Relaxed surfaces of BaTe8La11Sb4 (P4/mmm)

Miller indices refer to the conventional cell with roughly a = 4.6 Å, c = 39.2 Å. A slab's termination, or an adsorbate's site, needn't be the most stable one. Unless it was free, the lattice is the bulk crystal's, which may come from another functional.

A (001) slab with BaLa8Sb2Te7 beyond the crystal's formula (Ba2La19Sb6Te15), relaxed in r2SCAN+rVV10:
42
Lattice="4.6134 0 0 0 4.6134 0 0 0 81.2585" pbc="T T F"
Te 2.307 2.307 7.795
La 0 0 8.167
La 2.307 2.307 11.182
Te 0 0 11.252
La 0 0 14.426
Sb 2.307 2.307 14.445
La 2.307 2.307 17.642
Te 0 0 17.672
Te 2.307 2.307 21.036
Ba 0 0 21.064
Te 0 0 24.441
La 2.307 2.307 24.451
Sb 2.307 2.307 27.641
La 0 0 27.684
La 2.307 2.307 30.833
Te 0 0 30.941
Te 2.307 2.307 34.114
La 0 0 34.212
Sb 0 0 37.404
La 2.307 2.307 37.376
La 0 0 40.629
Te 2.307 2.307 40.629
Sb 0 0 43.854
La 2.307 2.307 43.882
La 0 0 47.046
Te 2.307 2.307 47.144
Te 0 0 50.317
La 2.307 2.307 50.425
La 0 0 53.574
Sb 2.307 2.307 53.618
Te 0 0 56.818
La 2.307 2.307 56.807
Ba 0 0 60.194
Te 2.307 2.307 60.223
Te 0 0 63.587
La 2.307 2.307 63.617
La 0 0 66.833
Sb 2.307 2.307 66.813
Te 0 0 70.006
La 2.307 2.307 70.076
La 0 0 73.091
Te 2.307 2.307 73.463

A (001) slab with LaTe beyond the crystal's formula (BaLa12Sb4Te9), relaxed in r2SCAN+rVV10:
26
Lattice="4.6134 0 0 0 4.6134 0 0 0 54.9367" pbc="T T F"
Te 2.307 2.307 7.724
La 0 0 8.083
Sb 0 0 11.149
La 2.307 2.307 11.104
La 0 0 14.296
Te 2.307 2.307 14.394
Te 0 0 17.572
La 2.307 2.307 17.685
La 0 0 20.838
Sb 2.307 2.307 20.866
La 2.307 2.307 24.048
Te 0 0 24.085
Ba 0 0 27.468
Te 2.307 2.307 27.468
Te 0 0 30.852
La 2.307 2.307 30.889
La 0 0 34.098
Sb 2.307 2.307 34.07
La 2.307 2.307 37.252
Te 0 0 37.365
Te 2.307 2.307 40.542
La 0 0 40.64
Sb 0 0 43.788
La 2.307 2.307 43.832
La 0 0 46.853
Te 2.307 2.307 47.213

A (001) slab with BaTe beyond the crystal's formula (Ba2La11Sb4Te9), relaxed in r2SCAN+rVV10:
26
Lattice="4.6134 0 0 0 4.6134 0 0 0 54.9367" pbc="T T F"
Ba 0 0 7.872
Te 2.307 2.307 7.931
Te 0 0 11.235
La 2.307 2.307 11.318
La 0 0 14.506
Sb 2.307 2.307 14.489
La 2.307 2.307 17.667
Te 0 0 17.774
Te 2.307 2.307 20.949
La 0 0 21.052
Sb 0 0 24.243
La 2.307 2.307 24.213
La 0 0 27.468
Te 2.307 2.307 27.468
Sb 0 0 30.693
La 2.307 2.307 30.724
La 0 0 33.885
Te 2.307 2.307 33.988
Te 0 0 37.163
La 2.307 2.307 37.27
La 0 0 40.43
Sb 2.307 2.307 40.448
La 2.307 2.307 43.619
Te 0 0 43.702
Te 2.307 2.307 47.005
Ba 0 0 47.065

A (001) slab with La11Sb4Te7 beyond the crystal's formula (BaLa22Sb8Te15), relaxed in r2SCAN+rVV10:
46
Lattice="4.6134 0 0 0 4.6134 0 0 0 87.3099" pbc="T T F"
Te 0 0 7.715
La 2.307 2.307 8.075
La 0 0 11.094
Sb 2.307 2.307 11.141
La 2.307 2.307 14.293
Te 0 0 14.377
Te 2.307 2.307 17.569
La 0 0 17.658
Sb 0 0 20.849
La 2.307 2.307 20.831
La 0 0 24.074
Te 2.307 2.307 24.081
Sb 0 0 27.301
La 2.307 2.307 27.331
La 0 0 30.494
Te 2.307 2.307 30.592
Te 0 0 33.764
La 2.307 2.307 33.873
La 0 0 37.022
Sb 2.307 2.307 37.062
La 2.307 2.307 40.246
Te 0 0 40.271
Ba 0 0 43.655
Te 2.307 2.307 43.655
Te 0 0 47.039
La 2.307 2.307 47.064
Sb 2.307 2.307 50.247
La 0 0 50.288
La 2.307 2.307 53.437
Te 0 0 53.545
Te 2.307 2.307 56.717
La 0 0 56.816
Sb 0 0 60.009
La 2.307 2.307 59.979
La 0 0 63.235
Te 2.307 2.307 63.229
Sb 0 0 66.461
La 2.307 2.307 66.479
La 0 0 69.652
Te 2.307 2.307 69.741
Te 0 0 72.933
La 2.307 2.307 73.016
La 0 0 76.216
Sb 2.307 2.307 76.169
La 2.307 2.307 79.235
Te 0 0 79.595

A (001) slab with La7Sb2Te5 beyond the crystal's formula (BaLa18Sb6Te13), relaxed in r2SCAN+rVV10:
38
Lattice="4.6134 0 0 0 4.6134 0 0 0 74.5285" pbc="T T F"
Te 0 0 7.785
La 2.307 2.307 8.172
La 0 0 11.164
Te 2.307 2.307 11.265
Sb 0 0 14.438
La 2.307 2.307 14.439
La 0 0 17.68
Te 2.307 2.307 17.687
Sb 0 0 20.897
La 2.307 2.307 20.946
La 0 0 24.087
Te 2.307 2.307 24.206
Te 0 0 27.366
La 2.307 2.307 27.484
La 0 0 30.631
Sb 2.307 2.307 30.669
Te 0 0 33.88
La 2.307 2.307 33.852
Ba 0 0 37.264
Te 2.307 2.307 37.264
Te 0 0 40.649
La 2.307 2.307 40.676
La 0 0 43.897
Sb 2.307 2.307 43.859
La 2.307 2.307 47.044
Te 0 0 47.162
Te 2.307 2.307 50.323
La 0 0 50.442
Sb 0 0 53.632
La 2.307 2.307 53.582
La 0 0 56.848
Te 2.307 2.307 56.842
Sb 0 0 60.091
La 2.307 2.307 60.089
Te 2.307 2.307 63.263
La 0 0 63.364
La 2.307 2.307 66.356
Te 0 0 66.743

A (001) slab with La5Sb2Te3 beyond the crystal's formula (BaLa16Sb6Te11), relaxed in r2SCAN+rVV10:
34
Lattice="4.6134 0 0 0 4.6134 0 0 0 67.9646" pbc="T T F"
Te 2.307 2.307 7.759
La 0 0 8.129
La 2.307 2.307 11.126
Sb 0 0 11.209
La 0 0 14.404
Te 2.307 2.307 14.397
Sb 0 0 17.631
La 2.307 2.307 17.654
La 0 0 20.827
Te 2.307 2.307 20.915
Te 0 0 24.094
La 2.307 2.307 24.196
La 0 0 27.349
Sb 2.307 2.307 27.388
Te 0 0 30.597
La 2.307 2.307 30.573
Ba 0 0 33.982
Te 2.307 2.307 33.982
Te 0 0 37.367
La 2.307 2.307 37.391
La 0 0 40.616
Sb 2.307 2.307 40.576
La 2.307 2.307 43.769
Te 0 0 43.871
La 0 0 47.137
Te 2.307 2.307 47.05
Sb 0 0 50.333
La 2.307 2.307 50.311
La 0 0 53.56
Te 2.307 2.307 53.568
Sb 0 0 56.756
La 2.307 2.307 56.838
La 0 0 59.836
Te 2.307 2.307 60.206
